Relaxed structures: Fm-3m YSe(100) on I4/mcm Fe2B(101)

5 cells of YSe(100) on 5 of Fe2B(101), with [011] along [1-1-1]; the film is strained by +4.4% and −2.4% in the plane and +0.0% along its normal. The learned potential PET-MAD placed the film on the substrate, for up to three pairs of terminations. DFT then relaxed up to 6 Å on each side of the interface, with the rest of the substrate held and the rest of the film rigid, and the same atoms of each slab alone.

The interface (35 B, 70 Fe, 25 Se and 25 Y atoms), relaxed in r2SCAN+rVV10:
155
Lattice="4.168 0 0 1.1875 20.1401 0 0 0 38.4" pbc="T T F"
Fe 1.745 3.475 7.033
Fe 2.816 7.503 7.033
Fe 3.887 11.531 7.033
Fe 4.958 15.559 7.033
Fe 1.861 19.587 7.033
B 1.723 1.325 7.302
B 2.794 5.353 7.302
B 3.865 9.381 7.302
B 4.936 13.409 7.302
B 1.839 17.437 7.302
Fe 3.807 1.857 7.572
Fe 0.71 5.885 7.572
Fe 1.781 9.913 7.572
Fe 2.852 13.941 7.572
Fe 3.923 17.969 7.572
Fe 3.807 3.998 8.657
Fe 0.71 8.025 8.657
Fe 1.781 12.053 8.657
Fe 2.852 16.081 8.657
Fe 3.923 20.11 8.657
B 0.652 0.501 8.927
B 1.723 4.529 8.927
B 2.794 8.557 8.927
B 3.865 12.585 8.927
B 4.936 16.613 8.927
Fe 1.701 2.379 9.196
Fe 2.772 6.407 9.196
Fe 3.844 10.435 9.196
Fe 4.915 14.463 9.196
Fe 1.818 18.491 9.196
Fe 3.771 1.828 10.282
Fe 0.674 5.856 10.282
Fe 1.745 9.884 10.282
Fe 2.816 13.912 10.282
Fe 3.887 17.941 10.282
B 0.652 3.706 10.551
B 1.723 7.734 10.551
B 2.794 11.762 10.551
B 3.865 15.79 10.551
B 4.936 19.818 10.551
Fe 1.665 0.209 10.821
Fe 2.736 4.238 10.821
Fe 3.807 8.266 10.821
Fe 4.878 12.294 10.821
Fe 1.781 16.322 10.821
Fe 1.665 2.35 11.906
Fe 2.736 6.379 11.906
Fe 3.807 10.406 11.906
Fe 4.878 14.434 11.906
Fe 1.781 18.463 11.906
B 3.749 2.882 12.176
B 0.652 6.91 12.176
B 1.723 10.938 12.176
B 2.794 14.966 12.176
B 3.865 18.994 12.176
Fe 3.738 0.723 12.433
Fe 0.638 4.751 12.438
Fe 1.703 8.779 12.44
Fe 2.767 12.809 12.438
Fe 3.838 16.829 12.426
Fe 1.641 0.185 13.525
Fe 2.711 4.221 13.535
Fe 3.771 8.244 13.537
Fe 4.824 12.276 13.54
Fe 1.726 16.319 13.539
B 2.838 18.208 13.726
B 2.713 2.069 13.767
B 3.786 6.104 13.771
B 0.667 10.136 13.78
B 1.73 14.174 13.756
Fe 0.624 2.582 14.07
Fe 1.69 6.607 14.083
Fe 2.74 10.637 14.079
Fe 3.794 14.665 14.084
Fe 4.902 18.674 14.069
Fe 3.702 0.674 15.085
Fe 0.58 4.727 15.126
Fe 1.63 8.754 15.118
Fe 2.642 12.778 15.118
Fe 3.703 16.822 15.104
B 1.617 1.197 15.412
B 3.731 9.265 15.436
B 2.672 5.238 15.458
B 4.729 13.291 15.46
B 1.601 17.301 15.496
Fe 2.712 3.07 15.709
Fe 3.751 7.097 15.732
Fe 4.779 11.15 15.741
Fe 1.646 15.164 15.691
Fe 2.802 19.148 15.718
Fe 0.638 2.536 16.787
Fe 1.664 6.585 16.823
Fe 2.707 10.608 16.761
Fe 3.707 14.646 16.767
B 0.665 0.444 16.863
B 1.715 4.493 16.876
B 2.751 8.544 16.857
B 3.731 12.575 16.878
B 4.705 16.551 16.9
Fe 4.845 18.678 16.854
Fe 2.785 0.973 17.184
Fe 3.818 4.942 17.291
Fe 0.679 9.006 17.28
Fe 1.672 13.176 17.328
Fe 2.631 16.908 17.301
Y 2.056 3.253 19.144
Y 3.09 7.459 19.12
Y 2.892 19.487 19.057
Y 3.611 11.407 19.195
Y 3.741 15.264 19.446
Se 4.233 5.061 19.934
Se 1.097 9.274 19.921
Se 1.56 13.251 19.923
Se 1.603 17.177 19.874
Se 3.923 1.221 19.96
Se 2.702 7.132 22.621
Se 3.05 11.176 22.623
Se 3.315 15.199 22.62
Se 3.436 19.21 22.612
Y 0.219 1.076 22.737
Se 2.395 3.092 22.66
Y 0.448 5.103 22.734
Y 0.776 9.139 22.745
Y 1.312 17.203 22.714
Y 1.114 13.201 22.758
Se 0.297 1.098 25.569
Y 2.5 3.112 25.569
Se 0.534 5.126 25.569
Y 2.737 7.14 25.569
Se 0.772 9.154 25.569
Y 2.975 11.168 25.569
Se 1.01 13.182 25.569
Y 3.212 15.196 25.569
Se 1.247 17.21 25.569
Y 3.45 19.224 25.569
Se 2.497 3.11 28.359
Se 2.735 7.138 28.359
Se 2.972 11.166 28.359
Se 3.21 15.194 28.359
Se 3.447 19.222 28.359
Y 0.295 1.093 28.494
Y 0.533 5.122 28.494
Y 0.77 9.149 28.494
Y 1.008 13.178 28.494
Y 1.245 17.206 28.494
Y 2.493 3.109 31.074
Y 2.731 7.137 31.074
Y 2.968 11.165 31.074
Y 3.206 15.193 31.074
Y 3.443 19.221 31.074
Se 0.292 1.096 31.462
Se 0.53 5.124 31.462
Se 0.767 9.152 31.462
Se 1.005 13.18 31.462
Se 1.242 17.209 31.462

The strained slab of Fm-3m YSe(100) alone (25 Se and 25 Y atoms), relaxed in r2SCAN+rVV10:
50
Lattice="4.168 0 0 1.1875 20.1401 0 0 0 25.6" pbc="T T F"
Se 0.249 1.081 6.82
Se 0.486 5.109 6.82
Se 0.724 9.137 6.82
Se 0.961 13.165 6.82
Se 1.199 17.193 6.82
Y 2.452 3.095 7.285
Y 2.689 7.123 7.285
Y 2.927 11.151 7.285
Y 3.164 15.179 7.285
Y 3.402 19.207 7.285
Y 0.251 1.081 9.797
Y 0.488 5.109 9.797
Y 0.726 9.137 9.797
Y 0.963 13.165 9.797
Y 1.2 17.193 9.797
Se 2.453 3.095 10.015
Se 2.691 7.123 10.015
Se 2.928 11.151 10.015
Se 3.166 15.179 10.015
Se 3.403 19.207 10.015
Se 0.252 1.083 12.804
Y 2.455 3.097 12.804
Se 0.49 5.111 12.804
Y 2.693 7.125 12.804
Se 0.727 9.139 12.804
Y 2.93 11.153 12.804
Se 0.965 13.167 12.804
Y 3.168 15.181 12.804
Se 1.202 17.195 12.804
Y 3.405 19.209 12.804
Se 2.453 3.095 15.594
Se 2.69 7.122 15.594
Se 2.928 11.15 15.594
Se 3.165 15.179 15.594
Se 3.403 19.207 15.594
Y 0.251 1.078 15.729
Y 0.488 5.106 15.729
Y 0.726 9.134 15.729
Y 0.963 13.162 15.729
Y 1.201 17.19 15.729
Y 2.449 3.094 18.309
Y 2.686 7.122 18.309
Y 2.924 11.15 18.309
Y 3.161 15.178 18.309
Y 3.399 19.206 18.309
Se 0.248 1.081 18.697
Se 0.485 5.109 18.697
Se 0.723 9.137 18.697
Se 0.96 13.165 18.697
Se 1.198 17.193 18.697
